Relaxed structures: Pm-3m TmMg(110) on C2/c Nb2O5(100)

4 cells of TmMg(110) on 3 of Nb2O5(100), with [1-10] along [001]; the film is strained by +4.9% and −2.3% in the plane and +0.8% along its normal. The learned potential PET-MAD placed the film on the substrate, for up to three pairs of terminations. DFT then relaxed up to 6 Å on each side of the interface, with the rest of the substrate held and the rest of the film rigid, and the same atoms of each slab alone.

The interface (20 Mg, 36 Nb, 90 O and 20 Tm atoms), relaxed in r2SCAN+rVV10:
166
Lattice="0 5.5447 0 -14.6041 0 0 0 0 43.2" pbc="T T F"
O -9.876 2.349 6.934
O -5.008 2.349 6.934
O -0.14 2.349 6.934
O -14.463 5.122 6.937
O -9.595 5.122 6.937
O -4.726 5.122 6.937
Nb -10.822 0.767 7.735
Nb -5.954 0.767 7.735
Nb -1.086 0.767 7.735
O -12.273 2.125 7.719
O -7.405 2.125 7.719
O -2.537 2.125 7.719
Nb -13.527 3.539 7.734
Nb -8.659 3.539 7.734
Nb -3.791 3.539 7.734
O -12.067 4.896 7.717
O -7.199 4.896 7.717
O -2.331 4.896 7.717
O -10.251 0.87 9.526
O -5.383 0.87 9.526
O -0.515 0.87 9.526
O -14.091 3.641 9.526
O -9.223 3.641 9.526
O -4.355 3.641 9.526
O -12.452 0.005 10.862
O -7.584 0.005 10.862
O -2.716 0.005 10.862
O -11.89 2.777 10.862
O -7.022 2.777 10.862
O -2.154 2.777 10.862
Nb -10.919 1.32 11.264
Nb -6.051 1.32 11.264
Nb -1.183 1.32 11.264
Nb -13.42 4.093 11.264
Nb -8.552 4.093 11.264
Nb -3.684 4.093 11.264
O -14.252 2.2 12.069
O -9.384 2.2 12.069
O -4.516 2.2 12.069
O -10.088 4.972 12.069
O -5.22 4.972 12.069
O -0.352 4.972 12.069
O -11.818 1.142 13.161
O -6.95 1.142 13.161
O -2.082 1.142 13.161
O -12.522 3.915 13.161
O -7.654 3.915 13.161
O -2.786 3.915 13.161
Nb -13.345 2.033 13.976
Nb -8.477 2.033 13.976
Nb -3.609 2.033 13.976
Nb -10.995 4.805 13.976
Nb -6.127 4.805 13.976
Nb -1.259 4.805 13.976
O -14.328 0.571 14.359
O -9.46 0.571 14.359
O -4.592 0.571 14.359
O -10.012 3.344 14.359
O -5.144 3.344 14.359
O -0.276 3.344 14.359
O -12.656 2.5 15.698
O -7.788 2.5 15.698
O -2.92 2.5 15.698
O -11.684 5.272 15.698
O -6.816 5.272 15.698
O -1.948 5.272 15.698
O -10.012 1.657 17.038
O -5.144 1.657 17.038
O -0.276 1.657 17.038
O -14.328 4.429 17.038
O -9.46 4.429 17.038
O -4.592 4.429 17.038
Nb -10.995 0.195 17.42
Nb -6.127 0.195 17.42
Nb -1.259 0.195 17.42
Nb -13.345 2.967 17.42
Nb -8.477 2.967 17.42
Nb -3.609 2.967 17.42
O -12.522 1.086 18.235
O -7.654 1.086 18.235
O -2.786 1.086 18.235
O -11.818 3.858 18.235
O -6.95 3.858 18.235
O -2.082 3.858 18.235
O -14.242 2.74 19.319
O -9.407 2.731 19.267
O -10.025 5.535 19.29
O -5.216 5.505 19.303
O -0.375 5.54 19.309
O -4.492 2.763 19.371
Nb -8.596 1.072 20.059
Nb -3.735 1.09 20.06
Nb -10.867 3.837 20.115
Nb -1.106 3.855 20.124
Nb -13.486 1.048 20.162
Nb -6.022 3.892 20.282
O -7.307 2.511 20.731
O -12.017 2.422 20.757
O -12.2 5.296 20.831
O -7.379 5.404 20.848
O -2.286 2.546 20.915
O -2.512 5.332 20.908
O -9.569 3.819 21.643
O -4.911 1.097 21.726
O -9.577 1.153 21.771
O -14.45 3.84 21.841
O -4.704 3.888 21.914
O -0.085 1.11 22.116
Nb -13.181 2.49 22.427
Nb -10.859 5.274 22.412
Nb -3.562 2.405 22.458
Nb -1.271 5.173 22.462
Nb -6.102 5.275 22.515
Nb -8.133 3.022 22.622
O -7.095 1.522 23.208
O -12.352 0.778 23.34
O -11.687 3.683 23.37
O -2.641 0.926 23.53
O -2.069 3.593 23.458
O -7.455 4.464 23.86
O -4.572 2.876 24.306
O -10.017 0.094 24.359
O -9.293 2.639 24.361
O -13.695 2.719 24.446
O -5.06 5.421 24.382
Mg -13.113 4.67 24.608
Tm -0.997 1.927 24.67
Mg -3.305 4.426 24.727
Tm -11.355 1.887 24.83
Tm -8.131 0.912 24.927
O -0.385 5.372 24.895
Mg -6.069 3.956 25.298
Tm -4.432 1.375 25.641
Mg -9.675 4.138 25.575
Tm -0.667 4.923 26.964
Mg -13.386 2.064 27.821
Mg -2.264 2.049 27.885
Mg -9.705 2.016 27.951
Mg -6.276 1.99 27.977
Tm -11.552 4.818 28.034
Tm -4.217 4.652 28.12
Tm -7.847 4.771 28.143
Tm -11.554 1.855 30.627
Tm -7.903 1.855 30.627
Tm -4.252 1.855 30.627
Tm -0.601 1.855 30.627
Mg -13.38 4.627 30.627
Mg -9.729 4.627 30.627
Mg -6.078 4.627 30.627
Mg -2.427 4.627 30.627
Mg -13.378 1.863 33.298
Mg -9.727 1.863 33.298
Mg -6.076 1.863 33.298
Mg -2.425 1.863 33.298
Tm -11.56 4.63 33.396
Tm -7.909 4.63 33.396
Tm -4.258 4.63 33.396
Tm -0.607 4.63 33.396
Tm -11.557 1.847 35.933
Tm -7.906 1.847 35.933
Tm -4.255 1.847 35.933
Tm -0.604 1.847 35.933
Mg -13.383 4.621 36.136
Mg -9.732 4.621 36.136
Mg -6.081 4.621 36.136
Mg -2.43 4.621 36.136

The strained slab of Pm-3m TmMg(110) alone (20 Mg and 20 Tm atoms), relaxed in r2SCAN+rVV10:
40
Lattice="0 5.5447 0 -14.6041 0 0 0 0 25.6" pbc="T T F"
Mg -13.406 4.55 7.329
Mg -9.755 4.55 7.329
Mg -6.104 4.55 7.329
Mg -2.453 4.55 7.329
Tm -11.58 1.778 7.676
Tm -7.929 1.778 7.676
Tm -4.278 1.778 7.676
Tm -0.627 1.778 7.676
Tm -11.58 4.555 10.034
Tm -7.929 4.555 10.034
Tm -4.278 4.555 10.034
Tm -0.627 4.555 10.034
Mg -13.406 1.783 10.225
Mg -9.755 1.783 10.225
Mg -6.103 1.783 10.225
Mg -2.452 1.783 10.225
Tm -11.58 1.779 12.805
Tm -7.929 1.779 12.805
Tm -4.278 1.779 12.805
Tm -0.627 1.779 12.805
Mg -13.405 4.551 12.805
Mg -9.754 4.551 12.805
Mg -6.103 4.551 12.805
Mg -2.452 4.551 12.805
Mg -13.403 1.787 15.476
Mg -9.752 1.787 15.476
Mg -6.101 1.787 15.476
Mg -2.45 1.787 15.476
Tm -11.585 4.554 15.574
Tm -7.934 4.554 15.574
Tm -4.283 4.554 15.574
Tm -0.632 4.554 15.574
Tm -11.583 1.771 18.111
Tm -7.932 1.771 18.111
Tm -4.281 1.771 18.111
Tm -0.63 1.771 18.111
Mg -13.409 4.545 18.314
Mg -9.758 4.545 18.314
Mg -6.107 4.545 18.314
Mg -2.456 4.545 18.314
